Relaxed surfaces of Ac2CuO4 (P4/nmm)

Miller indices refer to the conventional cell with roughly a = 4.0 Å, c = 13.5 Å. A slab's termination, or an adsorbate's site, needn't be the most stable one. Unless it was free, the lattice is the bulk crystal's, which may come from another functional.

A (103) slab (32 Ac, 16 Cu and 64 O atoms), relaxed in r2SCAN:
112
Lattice="7.9702 0 0 3.9851 17.9574 0 0 0 27.7575" pbc="T T F"
O 2.989 9.619 8.273
O 6.974 9.619 8.273
O 4.981 5.643 8.621
O 8.967 5.643 8.621
O 6.974 17.195 8.733
O 10.959 17.195 8.733
Ac 2.989 7.11 8.986
Ac 6.974 7.11 8.986
Ac 4.981 10.524 9.191
Ac 8.966 10.524 9.191
Ac 4.981 15.962 9.335
Ac 8.967 15.962 9.335
O 4.981 13.386 9.426
O 8.966 13.386 9.426
Cu 0.996 4.088 9.522
Cu 4.981 4.088 9.522
O 2.989 3.862 9.558
O 6.974 3.862 9.558
Cu 2.989 13.349 9.631
Cu 6.974 13.349 9.631
Ac 2.989 1.334 9.997
Ac 6.974 1.334 9.997
O 4.981 8.327 10.011
O 8.966 8.327 10.011
O 0.996 2.655 10.879
O 4.981 2.655 10.879
O 2.989 11.782 10.866
O 6.974 11.782 10.866
O 6.974 14.907 11.073
O 10.959 14.907 11.073
O 4.981 17.636 11.062
O 8.967 17.636 11.062
O 2.989 6.686 11.408
O 6.974 6.686 11.408
Ac 4.981 13.159 12.113
Ac 8.967 13.159 12.113
Ac 2.989 4.374 12.2
Ac 6.974 4.374 12.2
Ac 4.981 7.762 12.346
Ac 8.966 7.762 12.346
Cu 2.989 10.522 12.283
Cu 6.974 10.522 12.283
O 4.981 10.563 12.33
O 8.966 10.563 12.33
Cu 0.996 1.43 12.529
Cu 4.981 1.43 12.529
O 2.989 1.46 12.519
O 6.974 1.46 12.519
Ac 6.974 16.735 12.829
Ac 10.959 16.735 12.829
O 4.981 5.401 13.105
O 8.966 5.401 13.105
O 2.989 9.191 13.709
O 6.974 9.191 13.709
O 4.982 15.023 13.777
O 8.967 15.023 13.777
O 0.996 0.193 14.049
O 4.982 0.193 14.049
O 2.989 12.318 13.98
O 6.974 12.318 13.98
O 2.989 3.983 14.653
O 6.974 3.983 14.653
Ac 4.981 10.606 14.928
Ac 8.966 10.606 14.928
O 4.981 7.924 15.238
O 8.966 7.924 15.238
Cu 2.989 7.954 15.229
Cu 6.974 7.954 15.229
Ac 2.989 1.622 15.412
Ac 6.974 1.622 15.412
O 6.974 16.778 15.427
O 10.959 16.778 15.427
Cu 4.981 16.819 15.475
Cu 8.967 16.819 15.475
Ac 4.981 5.01 15.557
Ac 8.966 5.01 15.557
Ac 6.974 14.182 15.645
Ac 10.959 14.182 15.645
O 0.996 2.697 16.349
O 4.981 2.697 16.349
O 2.989 9.705 16.695
O 6.974 9.705 16.695
O 4.982 12.435 16.684
O 8.967 12.435 16.684
O 2.989 6.729 16.878
O 6.974 6.729 16.878
O 4.982 15.559 16.892
O 8.967 15.559 16.892
O 2.989 1.057 17.747
O 6.974 1.057 17.747
Ac 4.981 8.049 17.76
Ac 8.966 8.049 17.76
Cu 4.981 13.992 18.126
Cu 8.966 13.992 18.126
Cu 2.989 5.295 18.236
Cu 6.974 5.295 18.236
O 4.981 5.522 18.199
O 8.966 5.522 18.199
O 6.974 13.955 18.332
O 10.959 13.955 18.332
Ac 2.989 11.379 18.423
Ac 6.974 11.379 18.423
Ac 6.974 16.818 18.566
Ac 10.959 16.818 18.566
Ac 0.996 2.273 18.771
Ac 4.981 2.273 18.771
O 4.981 10.147 19.025
O 8.966 10.147 19.025
O 2.989 3.741 19.136
O 6.974 3.741 19.136
O 4.981 17.722 19.484
O 8.966 17.722 19.484

A (101) slab (24 Ac, 12 Cu and 48 O atoms), relaxed in r2SCAN:
84
Lattice="7.9702 0 0 3.9851 13.9793 0 0 0 27.2321" pbc="T T F"
O 0.997 2.591 7.991
O 4.981 2.591 7.991
Cu 2.989 2.957 8.042
Cu 6.974 2.957 8.042
O 6.974 12.704 8.549
O 10.959 12.704 8.549
Ac 0.996 0.027 8.989
Ac 4.981 0.027 8.989
O 2.989 4.586 9.121
O 6.974 4.586 9.121
Ac 2.99 6.93 9.683
Ac 6.974 6.93 9.683
O 4.981 8.609 9.782
O 8.966 8.609 9.783
O 2.989 1.674 9.862
O 6.974 1.674 9.862
Ac 6.974 10.837 10.127
Ac 10.959 10.837 10.127
Ac 0.996 3.494 10.394
Ac 4.981 3.494 10.394
O 4.981 12.107 10.569
O 8.967 12.107 10.569
O 4.981 5.935 11.113
O 8.966 5.935 11.114
O 0.996 1.146 11.676
Cu 2.989 1.143 11.685
O 4.982 1.146 11.676
Cu 6.974 1.143 11.685
O 2.989 8.185 11.787
Cu 4.981 8.223 11.752
O 6.973 8.185 11.787
Cu 8.966 8.223 11.752
O 6.974 11.328 12.503
O 10.959 11.328 12.503
O 2.989 3.476 12.551
O 6.974 3.475 12.551
Ac 4.981 12.718 12.992
Ac 8.967 12.718 12.992
Ac 2.989 5.884 13.244
Ac 6.974 5.883 13.244
O 2.989 0.536 13.563
O 6.974 0.536 13.563
O 4.981 7.763 13.67
O 8.966 7.763 13.669
Ac 0.996 2.416 13.988
Ac 4.982 2.416 13.988
Ac 2.989 9.56 14.24
Ac 6.974 9.56 14.24
O 4.982 4.824 14.681
O 8.966 4.824 14.681
O 4.981 10.95 14.729
O 8.966 10.95 14.729
O 0.997 0.115 15.445
O 4.981 0.114 15.445
Cu 2.989 0.076 15.48
Cu 6.974 0.076 15.48
Cu 4.981 7.156 15.547
Cu 8.966 7.157 15.547
O 2.988 7.153 15.556
O 6.974 7.153 15.556
O 2.989 2.364 16.119
O 6.974 2.364 16.118
O 2.989 10.172 16.663
O 6.974 10.172 16.663
Ac 2.989 4.805 16.838
Ac 6.974 4.805 16.838
Ac 4.981 11.441 17.105
Ac 8.966 11.441 17.105
O 4.981 6.625 17.37
O 8.966 6.625 17.371
O 6.974 13.67 17.45
O 10.959 13.669 17.449
Ac 0.996 1.369 17.549
Ac 4.981 1.369 17.549
O 4.981 3.713 18.111
O 8.966 3.713 18.111
Ac 2.989 8.272 18.243
Ac 6.974 8.272 18.243
O 4.981 9.575 18.683
O 8.966 9.575 18.683
Cu 4.981 5.342 19.19
Cu 8.966 5.342 19.19
O 2.989 5.708 19.241
O 6.974 5.708 19.241

A (312) slab (40 Ac, 20 Cu and 80 O atoms, net moment 4 μB), relaxed in r2SCAN:
140
Lattice="12.602 0 0 -5.0408 13.6342 0 0 0 28.1848" pbc="T T F"
O 8.709 1.015 7.501
Cu 8.481 9.693 8.094
Ac 4.023 2.626 8.192
O 7.2 8.473 8.426
Ac 4.969 13.109 8.381
O -2.871 10.916 8.524
O 5.821 4.227 8.692
Ac 1.402 9.076 8.743
O 3.331 10.587 8.705
O 12.052 0.654 8.761
O 5.639 1.217 8.764
O -0.285 4.454 8.759
Ac 7.737 2.331 9.151
Cu 1.416 4.815 9.174
Ac 7.376 6.175 9.184
O 1.337 6.744 9.286
Cu -1.209 10.724 9.274
O 3.075 1.255 9.837
O 3.186 4.357 9.768
O 9.361 4.629 9.831
Ac 5.278 9.418 9.75
O 0.626 11.121 9.783
Ac -3.821 13.146 9.799
O -0.951 8.837 9.871
O 6.962 11.238 9.932
O 9.553 0.944 10.149
Ac -1.147 6.265 10.196
Ac 11.454 2.48 10.348
Cu 5.056 4.63 10.444
O 5.25 7.027 10.404
Cu 2.598 11.31 10.391
Ac 0.053 13.609 10.855
O 2.392 8.994 11.006
Ac 8.896 9.657 11.002
O 4.42 11.487 11.076
O -1.896 11.631 11.106
O 6.902 4.733 11.174
O 0.64 4.697 11.265
O 8.665 7.235 11.288
O 0.661 1.237 11.416
O 6.988 1.44 11.356
Ac 2.668 6.565 11.455
Cu 8.831 4.814 11.66
Cu 6.316 11.671 11.661
Ac 2.503 2.779 11.869
Ac 0.044 9.877 12.099
O 6.334 9.335 12.247
O 8.225 11.824 12.245
O 1.865 11.871 12.151
O 4.361 4.777 12.308
O -1.825 4.966 12.267
Ac 8.85 0.197 12.358
O 4.416 1.496 12.688
O 10.755 1.76 12.677
Ac 6.359 6.838 12.672
O -0.066 7.425 12.66
Cu -2.506 11.986 12.87
Cu 0.014 5.002 12.959
Ac 6.294 3.033 13.175
Ac 3.789 10.087 13.24
O -2.561 9.488 13.273
O 8.241 5.054 13.512
O -0.632 12.041 13.487
O 5.689 12.105 13.454
O 1.853 5.126 13.566
Ac -0.02 0.45 13.698
O 3.73 7.606 13.698
Ac -2.469 7.031 13.765
Cu 1.256 12.198 14.014
O 8.189 1.791 14.112
O 1.893 1.936 14.072
Cu 3.785 5.163 14.171
Ac 7.51 10.33 14.42
Ac 10.102 3.277 14.487
O 1.311 9.756 14.486
O 3.187 12.235 14.619
O -0.648 5.257 14.731
O 5.673 5.321 14.698
O -3.201 12.307 14.673
Ac 1.252 7.275 14.945
O 7.602 7.873 14.911
Ac 3.787 0.694 15.01
Cu 5.026 12.36 15.226
Cu 7.547 5.375 15.315
O -0.673 1.967 15.508
O 5.666 2.232 15.497
O 5.107 9.937 15.525
Ac -1.318 10.524 15.513
Ac 1.232 3.53 15.827
O 9.418 5.537 15.939
O -1.293 8.027 15.938
O 6.866 12.396 15.917
O 0.68 12.585 15.877
O 3.175 5.491 16.033
Ac 4.996 7.485 16.086
Ac 7.579 0.948 16.316
Cu -1.275 5.69 16.524
Cu -3.79 12.548 16.524
Ac 2.373 10.797 16.73
O 3.094 2.287 16.829
O 9.421 2.49 16.769
O -3.624 10.127 16.897
O 4.401 12.665 16.92
O -1.862 12.628 17.011
O 6.937 5.73 17.078
O 0.621 5.874 17.109
Ac 8.746 7.705 17.183
O 2.649 8.367 17.179
Ac 4.988 3.752 17.329
Cu -0.015 12.731 17.741
Ac 11.23 1.247 17.837
Cu 2.443 6.052 17.793
O -0.209 10.334 17.781
O 0.529 2.784 18.036
Ac 6.188 11.097 17.989
O 7.007 2.472 18.348
O -1.922 6.123 18.253
O 5.992 8.525 18.313
Ac 8.861 4.215 18.386
O 4.415 6.241 18.402
Ac -0.238 7.944 18.435
O -4.32 12.733 18.354
O 1.854 13.005 18.417
Cu 6.25 6.637 18.911
O 3.704 10.617 18.898
Ac 2.345 1.397 19.034
Ac -2.335 11.186 19.001
Cu 3.625 12.547 19.011
O 4.443 2.51 19.421
O 10.632 3.074 19.424
Ac 3.639 8.285 19.442
O 5.326 12.907 19.426
O 1.71 6.775 19.48
O -0.78 13.135 19.493
O 7.911 6.445 19.661
Ac 0.072 4.252 19.803
O -2.16 8.889 19.759
Ac 6.058 1.102 19.993
Cu 9.162 7.669 20.091
O 1.372 2.713 20.684

A (113) slab (40 Ac, 20 Cu and 80 O atoms), relaxed in r2SCAN:
140
Lattice="5.6358 0 0 0 31.6862 0 0 0 28.7893" pbc="T T F"
Cu 4.416 3.323 8.483
Cu 1.578 19.16 8.486
O 0.088 2.085 9.03
O 2.884 17.924 9.039
Ac 1.521 4.246 9.147
O 3.865 5.01 9.055
Ac 1.413 15.601 9.11
Ac 4.322 20.084 9.148
O 1.033 20.848 9.06
Ac 4.258 31.451 9.107
O 2.895 2.152 9.227
O 0.055 17.987 9.22
O 0.071 13.754 9.419
O 2.757 13.769 9.423
O 2.912 29.606 9.416
O 5.599 29.614 9.418
Ac 1.416 11.763 9.906
Ac 4.254 27.612 9.901
Cu 1.456 1.328 10.205
Cu 4.251 17.166 10.206
O 0.122 9.185 10.445
O 2.751 9.165 10.436
O 2.945 25.025 10.436
O 5.574 25.013 10.438
O 1.031 6.062 10.509
Ac 4.329 7.048 10.51
O 3.837 21.904 10.507
Ac 1.509 22.893 10.505
O 2.875 0.492 11.334
O 5.619 0.525 11.315
Ac 4.232 13.998 11.28
O 0.035 16.323 11.325
O 2.778 16.372 11.328
Ac 1.438 29.846 11.275
Ac 4.244 2.787 11.426
Ac 1.39 18.627 11.429
Cu 1.436 8.446 11.462
Cu 4.257 24.289 11.457
O 1.498 3.269 11.6
O 4.337 19.116 11.596
O 0.033 12.084 11.812
O 2.795 12.082 11.806
O 2.868 27.925 11.799
O 5.631 27.935 11.807
Ac 4.236 10.179 12.381
Ac 1.434 26.026 12.375
Cu 1.411 15.608 12.542
Cu 4.255 31.456 12.541
O 2.807 7.659 12.581
O 5.625 23.493 12.575
O 4.252 4.931 12.658
O 0.03 7.754 12.671
O 1.454 20.768 12.665
O 2.847 23.604 12.667
Ac 1.385 5.437 12.886
Ac 4.194 21.28 12.885
Ac 1.459 1.3 13.527
Ac 4.253 17.139 13.53
O 2.823 14.911 13.712
O 5.632 14.891 13.702
O 2.846 30.732 13.705
O 0.039 30.766 13.706
O 4.167 1.912 13.793
Cu 4.224 6.936 13.816
Ac 1.41 12.474 13.813
O 1.243 17.755 13.801
Cu 1.405 22.781 13.814
Ac 4.254 28.32 13.807
O 0.012 10.58 14.371
O 2.818 10.577 14.371
O 0.007 26.401 14.35
O 2.837 26.448 14.378
O 1.369 3.408 14.94
Ac 1.409 8.684 14.928
Cu 4.223 14.222 14.92
O 4.062 19.248 14.935
Ac 4.223 24.529 14.923
Cu 1.434 30.07 14.919
O 2.814 6.258 15.022
O 5.621 6.253 15.036
O 0.003 22.095 15.024
O 2.812 22.112 15.032
Ac 4.226 4.019 15.207
Ac 1.433 19.865 15.205
Ac 4.266 31.567 15.848
Ac 1.376 15.723 15.85
O 1.434 0.387 16.078
O 0.024 13.404 16.069
O 4.268 16.234 16.072
O 5.625 29.248 16.062
Cu 1.407 5.548 16.193
O 2.801 13.504 16.155
Cu 4.226 21.396 16.193
O 2.848 29.348 16.157
Ac 4.235 10.978 16.36
Ac 1.407 26.824 16.354
O 0.032 9.073 16.928
O 2.794 9.075 16.935
O 2.845 24.916 16.923
O 5.608 24.925 16.929
O 4.195 2.053 17.132
O 1.516 17.887 17.14
Ac 1.403 2.531 17.308
Cu 1.431 12.714 17.277
Ac 4.205 18.376 17.306
Cu 4.218 28.557 17.273
O 0.044 4.803 17.431
O 2.788 4.816 17.387
O 5.592 20.631 17.408
O 2.849 20.68 17.41
Ac 4.227 7.158 17.459
Ac 1.407 23.006 17.455
Ac 4.322 14.113 18.228
O 1.019 15.098 18.228
Ac 1.328 29.956 18.226
O 4.629 30.944 18.224
O 0.118 11.976 18.295
O 2.746 11.995 18.301
O 2.902 27.833 18.295
O 5.53 27.823 18.293
Cu 4.204 3.988 18.527
Cu 1.43 19.838 18.53
Ac 1.414 9.391 18.834
Ac 4.223 25.241 18.828
O 0.066 7.395 19.317
O 2.752 7.391 19.318
O 2.879 23.247 19.318
O 5.566 23.238 19.31
O 2.763 3.164 19.5
O 2.869 19.017 19.515
Ac 4.137 1.072 19.588
Ac 1.402 5.552 19.627
Ac 1.501 16.919 19.587
Ac 4.225 21.403 19.625
O 1.794 0.304 19.683
O 5.571 3.233 19.708
O 3.849 16.158 19.672
O 0.063 19.081 19.696
Cu 1.242 1.992 20.25
Cu 4.392 17.846 20.249

A (001) slab (8 Ac, 4 Cu and 16 O atoms), relaxed in r2SCAN:
28
Lattice="5.6358 0 0 0 5.6358 0 0 0 27.3056" pbc="T T F"
O 0.282 1.628 7.957
O 2.525 4.446 7.956
Ac 2.693 1.275 8.453
Ac 0.114 4.092 8.453
Cu 5.609 1.381 10.157
O 4.211 2.782 10.177
Cu 2.833 4.199 10.157
O 4.232 5.6 10.177
O 1.415 2.817 10.292
O 1.391 5.635 10.292
Ac 2.809 1.401 12.251
Ac 5.633 4.219 12.251
O 1.403 2.807 13.64
O 4.221 2.81 13.64
O 1.403 5.625 13.64
O 4.221 5.628 13.64
Ac 5.627 1.398 15.028
Ac 2.816 4.216 15.028
O 4.209 2.8 16.987
O 4.233 5.618 16.987
O 1.393 0.018 17.103
Cu 2.791 1.418 17.123
O 1.414 2.835 17.103
Cu 0.015 4.236 17.123
Ac 5.511 1.525 18.827
Ac 2.931 4.343 18.827
O 3.1 1.171 19.323
O 5.343 3.989 19.323

A (100) slab (24 Ac, 12 Cu and 48 O atoms), relaxed in r2SCAN:
84
Lattice="7.9702 0 0 0 13.3992 0 0 0 25.7627" pbc="T T F"
O 0.996 13.064 7.516
O 4.981 13.064 7.516
Ac 2.989 11.845 7.745
Ac 6.974 11.845 7.745
Cu 2.989 3.842 7.923
Cu 6.974 3.842 7.923
O 0.996 9.667 7.874
O 4.981 9.667 7.874
O 0.996 3.513 7.988
O 4.981 3.513 7.988
Ac 2.989 8.066 8.308
Ac 6.974 8.066 8.308
O 2.989 5.697 8.491
O 6.974 5.697 8.491
Ac 0.996 1.285 9.539
Ac 4.981 1.285 9.539
O 2.989 13.206 9.618
O 6.974 13.206 9.618
O 2.989 10.026 9.849
O 6.974 10.026 9.849
Cu 0.996 9.964 9.869
Cu 4.981 9.964 9.869
O 2.989 3.086 10.05
O 6.974 3.086 10.05
Ac 0.996 5.033 10.037
Ac 4.981 5.033 10.037
O 0.996 7.606 9.972
O 4.981 7.606 9.972
O 0.996 0.114 11.763
O 4.981 0.114 11.763
O 0.996 10.139 11.819
O 4.981 10.139 11.819
Ac 2.989 12.069 11.851
Ac 6.974 12.069 11.851
Cu 2.989 3.217 11.957
Cu 6.974 3.217 11.957
O 0.996 3.303 11.987
O 4.981 3.303 11.987
Ac 2.989 8.233 12.002
Ac 6.974 8.233 12.002
O 2.989 5.727 12.063
O 6.974 5.727 12.063
O 0.996 7.672 13.699
O 4.981 7.672 13.699
Ac 0.996 5.166 13.761
Ac 4.981 5.166 13.761
O 2.989 10.096 13.776
O 6.974 10.096 13.776
Cu 0.996 10.182 13.805
Cu 4.981 10.182 13.805
Ac 0.996 1.33 13.911
Ac 4.981 1.33 13.911
O 2.989 3.26 13.943
O 6.974 3.26 13.943
O 2.989 13.285 14
O 6.974 13.285 14
Ac 2.989 8.366 15.726
Ac 6.974 8.366 15.726
O 0.996 10.313 15.713
O 4.981 10.313 15.713
O 2.989 5.793 15.791
O 6.974 5.793 15.791
O 0.996 3.373 15.914
Cu 2.989 3.436 15.894
O 4.981 3.373 15.914
Cu 6.974 3.436 15.894
O 0.996 0.193 16.145
O 4.981 0.193 16.145
Ac 2.989 12.114 16.224
Ac 6.974 12.114 16.224
O 0.996 7.702 17.272
O 4.981 7.702 17.272
Ac 0.996 5.333 17.454
Ac 4.981 5.333 17.454
Cu 0.996 9.557 17.839
Cu 4.981 9.557 17.839
O 2.989 9.887 17.775
O 6.974 9.887 17.775
O 2.989 3.732 17.889
O 6.974 3.732 17.889
Ac 0.996 1.555 18.018
Ac 4.981 1.555 18.018
O 2.989 0.336 18.247
O 6.974 0.336 18.247

A (110) slab (16 Ac, 8 Cu and 32 O atoms), relaxed in r2SCAN:
56
Lattice="5.6358 0 0 0 13.3992 0 0 0 27.0716" pbc="T T F"
O 2.818 0 7.768
O 0.259 3.585 8.313
O 5.377 9.815 8.313
Ac 1.532 1.391 9.01
Ac 4.104 12.009 9.01
Cu 4.458 3.611 9.437
Cu 1.177 9.789 9.437
Ac 1.46 5.233 9.599
Ac 4.176 8.167 9.599
O 4.167 5.705 9.74
O 1.469 7.694 9.74
O 0 0 10.272
O 2.84 3.252 10.473
O 2.796 10.148 10.473
O 2.818 0 10.618
O 0.065 3.328 10.977
O 5.57 10.071 10.977
Ac 4.259 1.318 12.009
Ac 1.377 12.081 12.009
Cu 1.509 3.275 12.168
Ac 4.314 5.144 12.234
O 1.391 5.726 12.194
O 4.245 7.674 12.194
Ac 1.322 8.255 12.234
Cu 4.127 10.125 12.168
O 2.998 3.268 13.394
O 2.638 10.131 13.394
O 0 0 13.493
O 2.818 0 13.58
O 0.18 3.268 13.678
O 5.455 10.131 13.678
Ac 1.496 5.144 14.837
Ac 4.139 8.255 14.837
Cu 4.327 3.275 14.904
O 4.208 5.726 14.878
O 1.427 7.673 14.878
Cu 1.309 10.125 14.904
Ac 1.441 1.319 15.063
Ac 4.195 12.081 15.063
O 2.884 3.328 16.095
O 2.752 10.071 16.095
O 0 0 16.454
O 0.022 3.252 16.599
O 5.613 10.148 16.599
O 2.818 0 16.8
O 1.349 5.705 17.332
O 4.286 7.694 17.332
Ac 4.278 5.233 17.473
Ac 1.358 8.167 17.473
Cu 1.641 3.611 17.635
Cu 3.995 9.788 17.635
Ac 4.35 1.391 18.062
Ac 1.286 12.009 18.062
O 3.077 3.585 18.759
O 2.559 9.814 18.759
O 0 0 19.304
